Relaxed crystal structures

SrAg2Au4 (I4/mmm), relaxed in r2SCAN+rVV10:
{"group": "I4/mmm", "cell": {"a": 7.193, "c": 5.385}, "sites": [["Sr", "2a", 0, 0, 0], ["Ag", "4d", 0, 0.5, 0.25], ["Au", "8h", 0.3047, 0.3047, 0]]}

SrAu (Cmcm), relaxed in r2SCAN+rVV10:
{"group": "Cmcm", "cell": {"a": 4.275, "b": 11.51, "c": 4.689}, "sites": [["Sr", "4c", 0, 0.1389, 0.25], ["Au", "4c", 0, 0.4229, 0.25]]}

Sr2Au3 (R-3m), relaxed in r2SCAN+rVV10:
{"group": "R-3m", "cell": {"a": 4.724, "c": 45.057}, "sites": [["Sr", "6c", 0, 0, 0.0427], ["Sr", "6c", 0, 0, 0.1266], ["Au", "6c", 0, 0, 0.3335], ["Au", "6c", 0, 0, 0.4191], ["Au", "6c", 0, 0, 0.2461]]}

Sr3Ag5 (R-3m), relaxed in r2SCAN+rVV10:
{"group": "R-3m", "cell": {"a": 4.731, "c": 70.52}, "sites": [["Sr", "6c", 0, 0, 0.0284], ["Sr", "6c", 0, 0, 0.0852], ["Sr", "6c", 0, 0, 0.1416], ["Ag", "6c", 0, 0, 0.3333], ["Ag", "6c", 0, 0, 0.3901], ["Ag", "6c", 0, 0, 0.2766], ["Ag", "6c", 0, 0, 0.4473], ["Ag", "6c", 0, 0, 0.219]]}

Sr4Au7 (R-3m), relaxed in r2SCAN+rVV10:
{"group": "R-3m", "cell": {"a": 4.717, "c": 44.737}, "sites": [["Sr", "6c", 0, 0, 0.0431], ["Sr", "6c", 0, 0, 0.1288], ["Au", "6c", 0, 0, 0.3324], ["Au", "6c", 0, 0, 0.4214], ["Au", "6c", 0, 0, 0.2482], ["Au", "3b", 0, 0, 0.5]]}

Sr4Au7 (P2/m), relaxed in r2SCAN+rVV10:
{"group": "P2/m", "cell": {"a": 8.188, "b": 4.746, "c": 22.051, "beta": 97.4}, "sites": [["Sr", "2m", 0.9906, 0, 0.0849], ["Sr", "2n", 0.5684, 0.5, 0.0851], ["Sr", "2m", 0.1239, 0, 0.2539], ["Sr", "2n", 0.5547, 0.5, 0.2554], ["Sr", "2m", 0.125, 0, 0.4206], ["Sr", "2n", 0.6665, 0.5, 0.4269], ["Au", "2m", 0.3415, 0, 0.015], ["Au", "2n", 0.1689, 0.5, 0.0156], ["Au", "2m", 0.3913, 0, 0.1556], ["Au", "2n", 0.218, 0.5, 0.1552], ["Au", "2m", 0.7291, 0, 0.1861], ["Au", "2n", 0.9009, 0.5, 0.1855], ["Au", "2m", 0.4593, 0, 0.359], ["Au", "2n", 0.2856, 0.5, 0.3495], ["Au", "2m", 0.7771, 0, 0.33], ["Au", "2n", 0.9469, 0.5, 0.3299], ["Au", "1g", 0.5, 0, 0.5]]}

Sr16AgAu28 (P2/m), relaxed in r2SCAN+rVV10:
{"group": "P2/m", "cell": {"a": 8.217, "b": 4.741, "c": 29.361, "beta": 95.73}, "sites": [["Sr", "2m", 0.0622, 0, 0.0636], ["Sr", "2n", 0.4829, 0.5, 0.0636], ["Sr", "2m", 0.0272, 0, 0.1904], ["Sr", "2n", 0.6077, 0.5, 0.1907], ["Sr", "2m", 0.152, 0, 0.3168], ["Sr", "2n", 0.5741, 0.5, 0.3179], ["Sr", "2m", 0.1238, 0, 0.4396], ["Sr", "2n", 0.6886, 0.5, 0.4446], ["Au", "2m", 0.6671, 0, 0.0115], ["Au", "2n", 0.8408, 0.5, 0.0114], ["Au", "2m", 0.3863, 0, 0.139], ["Au", "2n", 0.2124, 0.5, 0.1385], ["Au", "2m", 0.7038, 0, 0.1155], ["Au", "2n", 0.8776, 0.5, 0.1158], ["Au", "2m", 0.424, 0, 0.2431], ["Au", "2n", 0.2497, 0.5, 0.2428], ["Au", "2m", 0.7582, 0, 0.2669], ["Au", "2n", 0.9311, 0.5, 0.2658], ["Au", "2m", 0.4749, 0, 0.4002], ["Au", "2n", 0.3021, 0.5, 0.3892], ["Au", "2m", 0.7887, 0, 0.3717], ["Au", "2n", 0.9648, 0.5, 0.3709], ["Ag", "1g", 0.5, 0, 0.5]]}

SrAg3Au2 (P4/nmm), relaxed in r2SCAN+rVV10:
{"group": "P4/nmm", "origin": 2, "cell": {"a": 4.014, "c": 16.814}, "sites": [["Ag", "2a", 0.75, 0.25, 0], ["Ag", "2c", 0.25, 0.25, 0.1227], ["Ag", "2c", 0.25, 0.25, 0.8758], ["Au", "4f", 0.75, 0.25, 0.2509], ["Sr", "2c", 0.25, 0.25, 0.3943]]}

Sr18AgAu32 (Pmm2), relaxed in r2SCAN+rVV10:
{"group": "Pmm2", "cell": {"a": 4.739, "b": 33.57, "c": 8.194}, "sites": [["Sr", "1a", 0, 0, 0.96], ["Sr", "1c", 0.5, 0, 0.5401], ["Sr", "2g", 0, 0.1107, 0.0402], ["Sr", "2h", 0.5, 0.1107, 0.4598], ["Sr", "2g", 0, 0.2212, 0.9602], ["Sr", "2h", 0.5, 0.2213, 0.5398], ["Sr", "2g", 0, 0.3313, 0.0354], ["Sr", "2h", 0.5, 0.3317, 0.4649], ["Sr", "2g", 0, 0.4405, 0.9783], ["Sr", "2h", 0.5, 0.4418, 0.5203], ["Au", "2g", 0, 0.0453, 0.3368], ["Au", "2h", 0.5, 0.0453, 0.1633], ["Au", "2g", 0, 0.0654, 0.6633], ["Au", "2h", 0.5, 0.0654, 0.8367], ["Au", "2g", 0, 0.1763, 0.3368], ["Au", "2h", 0.5, 0.1763, 0.1634], ["Au", "2g", 0, 0.156, 0.6631], ["Au", "2h", 0.5, 0.1561, 0.8369], ["Au", "2g", 0, 0.2672, 0.337], ["Au", "2h", 0.5, 0.2672, 0.1632], ["Au", "2g", 0, 0.2873, 0.6639], ["Au", "2h", 0.5, 0.2871, 0.8361], ["Au", "2g", 0, 0.3989, 0.3337], ["Au", "2h", 0.5, 0.3937, 0.1645], ["Au", "2g", 0, 0.3802, 0.6623], ["Au", "2h", 0.5, 0.3812, 0.8334], ["Ag", "1b", 0, 0.5, 0.3303]]}

Sr20Ag33 (Cm), relaxed in r2SCAN+rVV10:
{"group": "Cm", "cell": {"a": 16.385, "b": 9.547, "c": 18.919, "beta": 98.41}, "sites": [["Sr", "2a", 0.9774, 0, 0.0006], ["Sr", "2a", 0.4775, 0, 0], ["Sr", "4b", 0.274, 0.2502, -0.0002], ["Sr", "2a", 0.0568, 0, 0.2038], ["Sr", "2a", 0.5558, 0, 0.2035], ["Sr", "4b", 0.2634, 0.2483, 0.2027], ["Sr", "2a", 0.9876, 0, 0.7982], ["Sr", "2a", 0.4881, 0, 0.7968], ["Sr", "4b", 0.1957, 0.2516, 0.7964], ["Sr", "2a", 0.0532, 0, 0.4097], ["Sr", "2a", 0.5576, 0, 0.4098], ["Sr", "4b", 0.3345, 0.2556, 0.4058], ["Sr", "2a", 0.9196, 0, 0.5961], ["Sr", "2a", 0.416, 0, 0.5933], ["Sr", "4b", 0.194, 0.243, 0.5883], ["Ag", "2a", 0.1827, 0, 0.0789], ["Ag", "2a", 0.6824, 0, 0.079], ["Ag", "4b", 0.0952, 0.2499, 0.0795], ["Ag", "2a", 0.1563, 0, 0.9206], ["Ag", "2a", 0.6563, 0, 0.9207], ["Ag", "4b", 0.0691, 0.25, 0.9213], ["Ag", "2a", 0.3534, 0, 0.1254], ["Ag", "2a", 0.853, 0, 0.1259], ["Ag", "4b", 0.4403, 0.2503, 0.1262], ["Ag", "2a", 0.3109, 0, 0.8739], ["Ag", "2a", 0.8114, 0, 0.874], ["Ag", "4b", 0.3983, 0.2496, 0.8745], ["Ag", "2a", 0.3823, 0, 0.2878], ["Ag", "2a", 0.8816, 0, 0.2854], ["Ag", "4b", 0.4674, 0.2499, 0.288], ["Ag", "2a", 0.2848, 0, 0.7144], ["Ag", "2a", 0.7836, 0, 0.7104], ["Ag", "4b", 0.3694, 0.2505, 0.7126], ["Ag", "2a", 0.2243, 0, 0.3261], ["Ag", "2a", 0.7225, 0, 0.3208], ["Ag", "4b", 0.1373, 0.2498, 0.3248], ["Ag", "2a", 0.1143, 0, 0.6792], ["Ag", "2a", 0.6141, 0, 0.6731], ["Ag", "4b", 0.0287, 0.2508, 0.6777], ["Ag", "2a", 0.246, 0, 0.4781]]}

Sr20Ag17Au16 (Cm), relaxed in r2SCAN+rVV10:
{"group": "Cm", "cell": {"a": 16.411, "b": 9.465, "c": 18.715, "beta": 98.55}, "sites": [["Sr", "2a", 0.9774, 0, 0.0006], ["Sr", "2a", 0.4773, 0, 0.0001], ["Sr", "4b", 0.2746, 0.2502, 0.0039], ["Sr", "2a", 0.0571, 0, 0.2026], ["Sr", "2a", 0.5562, 0, 0.202], ["Sr", "4b", 0.2653, 0.2478, 0.2055], ["Sr", "2a", 0.9859, 0, 0.7996], ["Sr", "2a", 0.4868, 0, 0.7983], ["Sr", "4b", 0.1957, 0.2515, 0.8016], ["Sr", "2a", 0.0541, 0, 0.4072], ["Sr", "2a", 0.5574, 0, 0.4069], ["Sr", "4b", 0.3329, 0.2541, 0.4064], ["Sr", "2a", 0.9215, 0, 0.5994], ["Sr", "2a", 0.4177, 0, 0.5969], ["Sr", "4b", 0.1953, 0.2434, 0.5954], ["Au", "2a", 0.1878, 0, 0.088], ["Au", "2a", 0.6879, 0, 0.0885], ["Ag", "4b", 0.0977, 0.25, 0.0757], ["Ag", "2a", 0.1543, 0, 0.928], ["Ag", "2a", 0.6545, 0, 0.9285], ["Au", "4b", 0.0644, 0.2501, 0.916], ["Ag", "2a", 0.3578, 0, 0.1321], ["Ag", "2a", 0.8576, 0, 0.1333], ["Au", "4b", 0.4425, 0.2503, 0.1198], ["Au", "2a", 0.3093, 0, 0.8842], ["Au", "2a", 0.8099, 0, 0.8842], ["Ag", "4b", 0.3945, 0.2495, 0.8719], ["Au", "2a", 0.3824, 0, 0.2965], ["Au", "2a", 0.8818, 0, 0.2945], ["Ag", "4b", 0.4657, 0.2498, 0.284], ["Ag", "2a", 0.2865, 0, 0.722], ["Ag", "2a", 0.7855, 0, 0.7179], ["Au", "4b", 0.3697, 0.2503, 0.7078], ["Ag", "2a", 0.2229, 0, 0.3292], ["Ag", "2a", 0.7216, 0, 0.3228], ["Au", "4b", 0.1352, 0.2504, 0.3211], ["Au", "2a", 0.116, 0, 0.6855], ["Au", "2a", 0.6163, 0, 0.6805], ["Ag", "4b", 0.0302, 0.251, 0.6798], ["Ag", "2a", 0.2459, 0, 0.4838]]}

Sr20Ag33 (Immm), relaxed in r2SCAN+rVV10:
{"group": "Immm", "cell": {"a": 4.124, "b": 4.69, "c": 150.284}, "sites": [["Sr", "4i", 0, 0, 0.1357], ["Sr", "4i", 0, 0, 0.1884], ["Sr", "4i", 0, 0, 0.2411], ["Sr", "4i", 0, 0, 0.3822], ["Sr", "4i", 0, 0, 0.4349], ["Sr", "4i", 0, 0, 0.4878], ["Sr", "4j", 0.5, 0, 0.0378], ["Sr", "4j", 0.5, 0, 0.0924], ["Sr", "4j", 0.5, 0, 0.2843], ["Sr", "4j", 0.5, 0, 0.3389], ["Ag", "2a", 0, 0, 0], ["Ag", "4i", 0, 0, 0.0189], ["Ag", "4i", 0, 0, 0.0561], ["Ag", "4i", 0, 0, 0.0742], ["Ag", "4i", 0, 0, 0.1116], ["Ag", "4i", 0, 0, 0.2651], ["Ag", "4i", 0, 0, 0.3026], ["Ag", "4i", 0, 0, 0.3207], ["Ag", "4i", 0, 0, 0.3581], ["Ag", "4j", 0.5, 0, 0.1522], ["Ag", "4j", 0.5, 0, 0.1702], ["Ag", "4j", 0.5, 0, 0.2065], ["Ag", "4j", 0.5, 0, 0.2246], ["Ag", "4j", 0.5, 0, 0.3987], ["Ag", "4j", 0.5, 0, 0.4167], ["Ag", "4j", 0.5, 0, 0.453], ["Ag", "4j", 0.5, 0, 0.4711]]}

Sr20Ag33 (C2/m), relaxed in r2SCAN+rVV10:
{"group": "C2/m", "cell": {"a": 77.71, "b": 4.732, "c": 7.718, "beta": 91.34}, "sites": [["Sr", "4i", 0.5192, 0, 0.3012], ["Sr", "4i", 0.0796, 0, 0.3219], ["Sr", "4i", 0.6233, 0, 0.3322], ["Sr", "4i", 0.1859, 0, 0.348], ["Sr", "4i", 0.7288, 0, 0.3635], ["Sr", "4i", 0.5284, 0, 0.8154], ["Sr", "4i", 0.0707, 0, 0.8208], ["Sr", "4i", 0.633, 0, 0.8349], ["Sr", "4i", 0.1766, 0, 0.8451], ["Sr", "4i", 0.7356, 0, 0.8562], ["Ag", "2a", 0, 0, 0], ["Ag", "4i", 0.038, 0, 0.1054], ["Ag", "4i", 0.0393, 0, 0.5123], ["Ag", "4i", 0.5579, 0, 0.122], ["Ag", "4i", 0.558, 0, 0.5134], ["Ag", "4i", 0.5924, 0, 0.02], ["Ag", "4i", 0.5924, 0, 0.6304], ["Ag", "4i", 0.111, 0, 0.0244], ["Ag", "4i", 0.111, 0, 0.6348], ["Ag", "4i", 0.1454, 0, 0.1429], ["Ag", "4i", 0.1453, 0, 0.5325], ["Ag", "4i", 0.6639, 0, 0.1478], ["Ag", "4i", 0.6638, 0, 0.5356], ["Ag", "4i", 0.6984, 0, 0.0489], ["Ag", "4i", 0.6981, 0, 0.6534], ["Ag", "4i", 0.2187, 0, 0.067], ["Ag", "4i", 0.2182, 0, 0.6471]]}
